Relaxed structures: amorphous As11Ge6Se83

A learned potential made each cell by melting and quenching, and DFT then relaxed it at 0 K.

A cell of the glass, with its volume free (As12Ge6Se86), relaxed in r2SCAN+rVV10:
104
Lattice="14.7038 0 0 0 14.7038 0 0 0 14.7038" pbc="T T T"
Se 12.253 13.106 0.225
Se 6.611 6.271 0.259
Se 4.537 14.166 0.252
Se 11.959 5.822 0.535
Se 10.364 7.557 0.596
Se 5.76 10.534 0.866
Se 11.76 9.413 1.049
Se 1.482 12.027 1.024
Se 5.481 1.447 1.087
Se 8.163 4.657 1.062
Se 3.389 4.327 1.324
Se 7.55 0.577 1.688
Se 1.215 9.717 1.766
As 4.518 13.067 2.413
Se 0.095 13.229 2.444
Se 13.164 8.346 2.672
Se 13.84 2.15 2.793
As 11.36 5.023 2.771
Se 10.435 14.128 2.949
Se 4.964 4.324 3.045
Se 6.774 13.523 3.128
Se 3.293 0.07 3.646
Se 13.529 4.357 3.566
As 4.382 6.547 3.637
Se 8.47 8.967 3.709
As 7.79 6.586 3.917
Se 11.699 7.117 4.013
Se 9.809 12.113 3.986
Se 0.915 9.745 4.054
Se 6.534 10.084 4.313
Se 1.588 13.342 4.314
Se 1.82 3.921 4.377
Se 13.357 0.786 4.644
Se 8.11 2.432 4.604
Se 11.87 11.22 4.62
Se 11.005 0.898 4.7
Se 3.219 9.433 4.741
Se 2.347 6.046 4.997
Se 5.843 2.112 5.175
Se 9.498 5.821 5.481
Se 5.975 6.584 5.458
Se 2.884 2.389 6.019
Se 8.506 3.929 6.436
Se 6.981 11.174 6.395
Se 12.208 12.54 6.575
Se 5.916 0.304 6.744
Se 3.846 12.248 6.876
Se 3.261 9.957 6.996
Se 14.13 9.241 7.145
Se 14.596 4.691 7.341
Se 3.657 3.948 7.54
Se 11.645 2.64 7.736
Se 7.84 9.564 7.825
Se 2.141 13.595 7.81
Se 8.937 14.022 7.896
As 7.549 1.257 8.233
Ge 12.799 10.908 8.174
Se 11.566 6.107 8.531
Se 8.236 6.596 8.547
Se 12.344 0.596 8.647
As 6.208 7.925 8.604
Ge 1.567 3.685 8.669
As 12.972 4.208 9.053
Se 1.006 1.53 9.312
Se 0.094 8.41 9.267
Se 11.104 9.694 9.35
Se 2.962 6.675 9.624
Se 14.006 12.286 9.736
Se 10.416 14.367 9.676
Ge 12.558 7.848 9.831
Se 4.814 11.865 9.778
As 4.396 1.313 9.867
Ge 3.332 13.756 9.898
Se 6.638 0.679 10.408
Se 9.542 3.469 10.585
Ge 8.14 5.382 10.577
Se 1.727 4.961 10.674
Se 5.971 4.482 10.961
Se 6.101 8.408 11.004
Ge 4.729 6.49 11.21
Se 7.996 11.878 11.294
Se 12.615 11.855 11.62
Se 1.977 13.472 11.869
Se 5.681 11.997 11.979
Se 12.824 1.003 12.087
As 1.613 1.164 12.095
Se 3.913 1.855 12.157
Se 12.727 7.432 12.199
Se 9.246 6.617 12.263
Se 0.347 7.534 12.342
As 10.383 4.496 12.657
Se 3.098 9.93 12.685
Se 9.026 13.155 12.864
As 13.545 13.46 13.111
Se 3.524 6.25 13.255
Se 0.855 9.765 13.262
Se 8.635 3.323 13.912
Se 12.574 2.086 14.095
As 5.015 4.647 14.2
Se 7.793 9.939 14.343
Se 14.687 3.149 14.368
Se 4.429 8.95 14.498
Se 1.389 1.3 14.587
Se 9.434 11.489 14.643

A cell of the glass, with its volume free (As10Ge6Se81), relaxed in r2SCAN+rVV10:
97
Lattice="14.2932 0 0 0 14.2932 0 0 0 14.2932" pbc="T T T"
Se 1.229 6.153 0.143
Se 11.529 12.13 0.059
Se 8.702 3.375 0.221
As 3.618 5.48 0.207
Se 12.656 2.344 0.257
Se 11.329 9.753 0.435
Se 6.546 4.095 0.846
As 5.883 8.148 1.322
Se 1.186 13.665 1.507
Se 4.835 10.361 1.689
Se 8.386 11.179 1.658
Se 4.888 14.272 1.925
Se 9.843 0.39 1.961
As 10.461 12.352 2.194
Se 11.132 5.661 2.252
Se 2.281 3.032 2.373
Ge 2.762 0.703 2.717
As 13.779 8.393 2.675
Se 9.72 7.463 2.811
Se 1.272 9.948 2.853
Se 4.433 7.139 2.975
Se 10.134 3.792 3.244
As 13.964 13.034 3.264
Se 0.817 6.496 3.474
Se 13.24 1.022 3.616
Se 5.888 5.483 3.842
Se 9.257 0.673 4.215
Se 2.785 3.841 4.521
Se 12.718 9.391 4.575
Se 6.183 9.961 4.748
Se 8.515 10.47 4.686
Ge 10.898 7.917 4.852
Se 5.313 12.169 4.92
Se 2.325 9.406 5.022
Se 1.332 12.686 5.016
Se 2.549 0.382 5.069
Se 7.387 6.723 5.106
Ge 11.493 0.779 5.171
Se 11.977 5.947 5.648
Se 1.327 7.333 5.574
Se 0.689 3.672 5.675
As 10.234 4.29 5.662
Se 6.231 2.811 6.258
Se 9.495 9.127 6.37
Se 11.806 13.015 6.371
Se 11.738 2.621 6.66
Se 5.887 6.884 6.996
Se 9.581 12.805 7.116
Se 5.747 12.934 7.055
Se 8.129 2.329 7.551
As 1.789 2.704 7.589
Se 3.209 4.697 7.734
Se 3.579 12.321 8.049
As 5.459 4.022 8.21
Se 0.39 11.665 8.412
Se 1.823 8.668 8.58
Se 12.003 6.164 8.795
Se 7.289 7.413 8.781
Se 14.279 5.623 8.873
Se 13.732 13.779 8.929
Se 6.803 9.695 8.964
Se 0.177 3.291 9.288
Se 4.966 1.955 9.43
Ge 9.635 13.372 9.414
Se 11.48 10.187 9.481
Se 10.637 1.251 9.743
Se 3.705 7.78 9.655
As 7.29 1.634 9.78
Se 7.323 13.478 9.932
Se 3.685 12.75 10.331
Se 0.24 8.608 10.354
As 13.617 10.839 10.416
Se 5.028 9.496 10.538
Se 2.541 0.517 10.71
Se 10.24 11.582 10.877
Se 11.523 6.642 11.058
Se 0.322 14.16 11.076
Se 7.023 4.794 11.406
Se 10.966 4.401 11.649
Se 8.809 8.61 11.929
Se 9.851 1.435 11.968
Se 3.528 4.097 12.524
Se 0.34 4.947 12.658
Ge 8.961 4.977 12.768
Se 7.078 9.942 12.847
Se 6.137 1.08 12.863
Ge 5.773 3.467 12.969
Se 11.65 0.637 13.302
Se 13.11 9.057 13.351
Se 0.411 2.743 13.502
Se 4.825 7.394 13.545
Se 2.434 9.158 13.57
Se 9.372 7.153 13.704
Se 7.896 11.937 13.76
Se 4.244 0.274 13.924
Se 3.967 10.875 13.859
Se 0.483 10.556 14.147

A cell of the glass, with its volume free (As12Ge6Se85), relaxed in r2SCAN+rVV10:
103
Lattice="14.7605 0 0 0 14.7605 0 0 0 14.7605" pbc="T T T"
Se 9.934 11.996 0.152
Se 6.891 10.727 0.301
Se 1.049 2.562 0.608
Se 8.443 7.641 0.748
As 1.17 0.141 0.856
Se 3.578 12.291 1.028
Se 9.672 1.073 1.392
As 12.652 2.71 1.358
Se 0.184 10.617 1.494
Ge 13.326 12.372 1.489
Se 3.617 8.7 1.621
As 10.276 10.382 1.984
As 5.626 11.549 2.209
Se 4.837 6.766 2.275
Se 14.052 14.485 2.367
Se 2.934 0.128 2.466
Se 9.403 6.46 2.528
Se 6.326 13.828 2.451
Se 10.573 2.898 2.587
Se 3.138 5.248 2.754
Se 6.202 2.933 3.04
Se 14.002 3.985 2.956
As 8.626 13.409 2.962
Se 12.001 11.536 3.259
Se 8.488 10.992 3.517
Se 2.565 2.2 3.698
Ge 2.975 9.142 3.898
Se 2.259 11.415 4.039
Se 12.355 5.059 4.245
As 8.253 7.521 4.346
Se 7.72 3.749 4.594
Se 1.167 7.761 4.598
Se 4.622 2.11 4.69
Se 10.877 0.241 4.798
Se 2.515 5.838 4.936
Se 8.549 14.72 4.972
Se 6.841 5.78 5.358
Se 4.802 8.724 5.433
Se 11.668 8.413 5.677
Se 0.802 14.2 5.672
Se 14.005 1.157 5.817
Se 5.334 10.985 5.828
Se 9.937 6.83 5.921
Se 11.62 13.076 5.927
Se 11.909 3.537 6.019
Se 3.15 11.694 6.254
Se 9.138 10.589 7.187
Se 9.113 2.989 7.359
Se 6.172 0.79 7.571
Se 2.057 14.727 7.738
As 11.091 9.324 7.842
Se 13.053 10.768 7.787
As 11.957 4.998 7.973
Se 0.326 6.399 8.036
Se 11.218 14.098 8.036
Se 13.441 0.906 8.072
Se 7.233 13.578 8.313
Se 1.065 1.884 8.489
Se 7.061 2.72 8.548
Se 6.758 7.915 8.563
Se 14.083 4.496 9.016
Se 7.958 9.859 9.086
Se 4.448 11.214 9.149
Se 1.128 12.707 9.074
Se 10.593 3.418 9.219
Se 8.214 6.133 9.158
Ge 12.203 12.306 9.408
Se 3.37 7.595 9.768
Se 1.02 7.677 9.89
As 5.643 13.119 10.064
Se 4.112 5.437 10.283
Se 14.187 13.195 10.525
Se 3.572 1.807 10.555
Se 10.614 11.789 10.891
Se 2.991 11.353 11.01
Se 11 7.278 11.104
As 8.627 7.045 11.362
As 5.645 2.739 11.485
Se 7.243 12.063 11.577
Se 6.641 0.615 11.997
Se 0.894 4.752 12.105
Se 13.48 1.66 12.192
Se 2.325 0.823 12.253
Se 8.765 1.408 12.593
Se 11.076 9.087 12.59
Se 4.1 9.933 12.557
Se 11.785 3.316 12.697
Se 8.588 5.021 12.668
Ge 4.258 5.571 12.68
Se 14.651 9.6 12.717
Ge 0.782 2.543 12.971
Ge 5.643 11.606 13.257
Se 5.757 7.279 13.388
Se 4.853 3.455 13.625
Se 2.128 6.034 13.634
Se 14.044 7.649 13.81
Se 4.529 13.544 14.027
Se 1.392 10.647 14.247
Se 12.169 12.259 14.171
Se 12.514 4.536 14.537
As 7.238 5.758 14.542
Se 11.862 8.162 14.616
Se 8.149 2.164 14.743

A cell of the glass, with its volume free (As10Ge6Se81), relaxed in r2SCAN+rVV10:
97
Lattice="14.2659 0 0 0 14.2659 0 0 0 14.2659" pbc="T T T"
Se 8.268 1.663 0.107
As 1.815 5.191 0.102
Se 10.816 13.328 0.138
Se 0.194 8.456 0.21
As 0.034 10.841 0.468
As 4.934 0.909 0.616
As 4.027 8.033 0.609
Se 4.087 5.653 0.705
Se 2.372 11.461 0.654
Se 7.241 12.048 0.725
Se 0.268 0.305 1.101
Se 6.437 8.055 1.073
Se 10.532 9.991 1.436
Se 6.583 2.502 1.463
Se 9.462 0.196 1.649
Se 5.564 13.174 1.872
Se 10.156 7.777 2.124
Se 1.14 4.136 2.232
Se 3.285 1.037 2.433
Se 12.403 5.132 2.664
As 12.126 2.829 2.895
Se 14.219 11.078 2.86
Se 3.195 3.282 3.09
Se 6.382 8.71 3.335
Ge 11.944 10.669 3.282
Se 9.913 3.404 3.693
Se 8.676 11.582 4.042
Se 10.789 12.679 4.003
Se 3.424 6.892 4.291
Se 5.721 6.679 4.352
As 9.6 8.457 4.382
Se 8.962 1.494 4.752
Se 5.647 0.074 4.915
Se 4.447 12.332 4.894
Se 13.374 2.395 4.996
Se 11.862 9.099 5.005
Se 13.253 0.043 5.137
Se 1.256 13.584 5.092
Se 9.727 6.262 5.336
Se 0.606 5.289 5.582
Se 0.89 9.105 5.749
As 5.167 3.338 5.879
Se 3.195 8.735 5.883
Se 8.056 12.537 6.099
Se 6.364 9.188 6.628
Ge 5.929 11.4 6.586
Se 4.899 1.163 6.892
Ge 8.767 2.432 6.943
Se 1.729 3.701 6.951
Se 7.148 4.201 6.965
Se 13.255 6.211 6.951
Se 8.894 6.898 7.447
Ge 1.379 12.986 7.396
Se 3.836 4.465 7.576
Se 0.039 8.199 7.737
Se 10.544 3.643 7.936
Se 2.958 11.33 8.143
Se 13.673 11.829 8.073
As 12.373 2.037 8.184
Se 10.273 13.806 8.207
Se 10.236 10.231 8.27
Se 8.185 0.628 8.433
Se 10.674 7.967 8.539
Se 4.999 12.381 8.592
Se 1.385 0.727 8.653
As 8.093 10.55 9.439
Se 13.454 3.685 9.668
Se 11.575 0.567 9.927
Se 2.2 6.865 9.937
Se 6.227 3.578 10.182
Se 7.489 8.349 10.196
Ge 14.241 12.012 10.378
Se 1.297 13.988 10.792
Se 4.794 1.963 11.122
Se 0.162 6.595 11.103
Se 1.426 10.322 11.244
Se 2.687 2.985 11.258
Se 7.098 13.34 11.328
Se 3.928 6.333 11.414
Se 10.663 6.63 11.487
Se 11.934 9.56 11.544
Se 8.743 11.737 11.476
Se 13.094 2.559 11.693
Se 12.276 11.911 11.685
Se 7.834 4.133 11.788
Se 10.769 2.943 12.063
Ge 14.139 8.757 12.11
Se 5.055 12.284 12.147
As 8.703 7.904 12.246
Se 4.171 8.437 12.453
Se 7.284 6.074 12.997
Se 2.099 2.941 13.534
Se 5.984 10.663 13.531
Se 11.594 6.196 13.591
Se 1.86 13.525 13.934
Se 12.647 0.543 14.017
Se 10.637 4.066 14.1

A cell of the glass, with its volume free (As12Ge6Se85), relaxed in r2SCAN+rVV10:
103
Lattice="14.6221 0 0 0 14.6221 0 0 0 14.6221" pbc="T T T"
Ge 3.394 0.289 0.07
Se 5.78 14.357 0.157
Se 13.023 4.552 0.443
Se 14.14 10.096 0.437
Se 4.581 5.966 0.55
Se 8.579 7.681 0.549
As 5.259 8.27 0.531
As 12.44 2.213 0.701
Se 2.862 2.497 0.791
Se 9.815 12.949 0.826
Se 6.735 3.034 1.175
Se 10.504 6.537 1.245
Se 2.129 13.298 1.37
Se 2.822 5.988 2.068
Se 14.095 1.744 2.411
Se 5.369 11.026 2.424
As 9.423 2.904 2.6
Se 7.626 4.513 2.809
Se 4.916 8.705 2.824
Se 7.517 11.387 3.188
Se 5.218 14.477 3.245
Se 10.794 0.118 3.319
Se 4.736 2.165 3.547
Ge 2.953 13.786 3.543
As 1.681 10.325 3.798
Se 13.907 12.931 3.757
Ge 12.342 1.819 4.03
Se 11.223 3.889 3.985
Se 8.784 1.125 4.116
Se 3.619 5.09 4.157
Se 8.549 7.957 4.158
Se 10.53 11.377 4.329
Se 1.452 4.263 4.444
Se 14.032 10.748 4.593
Se 10.6 9.038 4.716
Se 1.959 0.91 4.826
Se 13.914 7.441 4.839
Se 2.854 11.973 5.073
Se 6.316 2.578 5.33
Se 2.063 8.662 5.507
Se 6.971 11.689 5.537
Ge 0.053 14.31 5.578
As 0.769 5.916 6.038
Se 4.41 9.022 6.045
Se 9.29 5.285 6.072
Se 7.643 7.141 6.12
Se 13.141 1.409 6.202
Ge 9.226 11.915 6.256
Se 5.883 0.814 6.776
Se 13.455 4.797 6.907
As 12.546 7.056 6.902
Se 9.541 14.106 7.038
Se 8.695 3.435 7.335
Se 4.494 7.258 7.545
Se 12.902 12.117 7.721
Se 1.564 2.754 7.794
Se 0.264 13.345 7.756
Se 3.771 3.624 7.911
Se 9.958 10.28 7.879
Se 14.053 8.67 8.01
As 4.52 11.88 8.596
Ge 11.082 13.379 8.706
Se 5.048 1.926 8.773
Se 9.643 6.97 8.973
Se 6.333 13.313 9.263
Se 3.847 8.397 9.523
Se 5.594 9.976 9.63
As 9.302 3.762 9.732
Se 11.656 3.852 9.696
Se 11.778 6.298 9.809
Se 12.686 9.218 9.839
Se 9.873 11.629 9.823
Se 0.692 3.012 9.914
Se 0.251 5.372 10.01
Se 2.614 12.184 10.06
Se 11.402 0.577 10.226
Se 9.179 1.368 10.204
Se 6.376 5.404 10.37
Se 8.667 8.189 10.708
Se 4.239 5.539 11.32
Se 7.251 12.976 11.433
Se 14.191 8.917 11.697
Se 4.331 3.204 11.954
Se 7.722 6.46 12.017
Se 3.673 12.195 12.126
Se 14.052 12.655 12.193
Se 14.355 5.187 12.293
Se 4.25 9.855 12.256
Se 2.665 0.304 12.489
Se 6.752 0.269 12.689
As 13.016 10.589 12.932
As 2.221 2.942 13.067
Se 1.796 5.495 13.374
Se 13.725 1.327 13.465
Se 10.659 14.059 13.549
Se 9.864 3.278 13.578
Se 7.587 3.786 13.712
Se 9.196 9.462 13.723
As 11.1 5.408 13.826
As 13.023 13.738 14.096
Se 3.201 9.561 14.431
Se 1.033 8.402 14.491
Se 8.25 11.444 14.538

A cell of the glass, with its volume free (As10Ge6Se81), relaxed in r2SCAN+rVV10:
97
Lattice="14.4058 0 0 0 14.4058 0 0 0 14.4058" pbc="T T T"
Se 14.154 1.44 0.011
Ge 9.542 8 0.146
Se 10.159 10.297 0.403
Se 1.613 2.712 0.634
Se 9.332 2.743 0.843
Se 10.791 0.823 1.078
Se 12.615 12.667 1.345
Se 3.817 7.142 1.6
Se 8.289 12.948 1.618
Se 7.333 1.949 1.728
As 12.623 2.233 1.708
Se 5.045 5.169 1.848
Se 9.083 6.876 2.211
As 8.721 10.672 2.264
Se 4.339 12.395 2.315
Se 4.303 0.339 2.468
Se 1.487 9.738 2.46
Se 0.164 5.895 2.629
Se 12.313 8.888 2.566
Se 5.062 8.742 2.8
As 14.369 13.485 2.819
Se 3.83 3.886 3.403
Ge 14.403 8.153 3.389
Ge 11.097 7.108 3.469
Se 13.25 1.024 3.679
As 7.565 13.621 3.747
Se 12.646 5.271 3.833
Se 10.461 11.204 3.922
Se 7.585 2.15 4.09
As 5.849 11.882 4.094
Se 7.317 4.523 4.316
Ge 2.128 9.889 4.746
As 4.437 0.974 4.89
Se 13.922 12.256 4.863
Se 4.267 8.776 5.017
Se 2.06 1.368 5.09
Se 9.123 12.56 5.308
Se 4.446 4.759 5.547
Se 1.791 12.163 5.464
Se 0.414 8.481 5.695
Se 10.778 7.488 5.801
Se 4.842 13.165 5.846
Se 8.95 9.024 6.014
Se 8.705 4.911 6.116
Se 2.332 4.927 6.593
Se 13.514 2.028 7.062
Ge 2.441 2.575 7.14
Se 7.4 0.281 7.266
Se 13.478 5.739 7.282
Se 12.069 3.819 7.425
Se 11.911 10.279 7.608
Se 4.588 1.891 7.758
Se 7.805 8.16 7.817
Se 3.112 9.479 7.903
As 7.432 3.983 7.971
Se 13.873 11.136 8.418
Se 6.353 11.285 8.371
Se 8.596 1.922 8.482
Se 0.78 1.945 8.737
Se 3.998 11.436 8.85
Se 4.495 6.159 9.084
Se 10.1 10.826 9.13
Se 12.917 6.883 9.22
As 6.911 13.465 9.314
Se 2.786 7.725 9.447
Se 9.046 4.986 9.464
Se 9.338 8.719 9.625
Se 4.784 0.042 10.004
Se 0.208 9.719 10.24
Se 11.306 1.011 10.306
Se 6.012 7.156 10.663
Se 5.858 3.29 10.944
Se 13.165 3.734 10.989
Se 14.115 5.847 11.014
Se 13.243 14.352 11.029
Ge 7.333 5.203 11.14
Se 1.445 11.589 11.098
Se 3.505 10.686 11.679
Se 2.648 4.562 11.914
Se 7.646 11.423 11.907
As 10.989 4.372 11.984
Se 10.238 2.067 12.121
Se 12.53 12.334 12.06
Se 5.183 13.861 12.41
Se 8.833 13.174 12.727
Se 4.797 4.077 12.863
Se 7.062 0.564 12.972
Se 1.051 8.629 13.245
Se 8.231 5.219 13.26
Se 11.554 7.248 13.45
Se 7.382 7.997 13.464
Se 6.584 10.273 13.722
Se 2.912 9.874 13.882
As 14.12 12.244 13.859
Se 1.513 4.801 13.955
Se 13.637 9.897 14.134
Se 11.809 5.055 14.178
